Relaxed point defects in Ba7V4O17 (R-3m)

Each is one defect in a periodic cell, named by the atoms that it adds and removes. Nearby atoms may have rearranged, and its site needn't be the most stable one. Unless it was free, the lattice is the bulk crystal's, which may come from another functional.

One interstitial O atom (Ba7O18V4), relaxed in r2SCAN with the lattice free:
29
Lattice="3.9343 6.7546 -0.0577 4.1068 -6.8525 0.0215 -0.1847 18.1978 -9.5654" pbc="T T T"
O 3.817 20.133 -9.185
O 3.416 11.525 -9.133
V 3.849 15.795 -8.322
O 5.264 14.867 -8.075
Ba 3.904 8.959 -7.831
O 2.467 14.964 -7.758
Ba 5.886 12.291 -7.733
Ba 1.778 12.44 -7.351
O 3.893 17.257 -7.433
O 3.755 6.878 -6.207
O 5.335 10.337 -5.937
O 2.613 10.38 -5.757
O 3.975 12.7 -5.753
V 4.013 11.111 -5.147
Ba 7.489 9.183 -4.811
V 3.917 6.808 -4.493
O 5.376 7.531 -3.954
O 3.945 5.175 -3.948
O 2.692 7.559 -3.602
O 4.129 11.062 -3.424
Ba 6.134 5.47 -2.291
O 4.087 0.616 -2.112
O 2.754 3.031 -1.899
Ba 2.016 5.652 -1.895
Ba 4.039 8.977 -1.778
O 5.541 2.931 -1.738
V 4.104 2.122 -1.328
O 4.488 6.398 -0.513
O 3.965 -2.114 -0.445
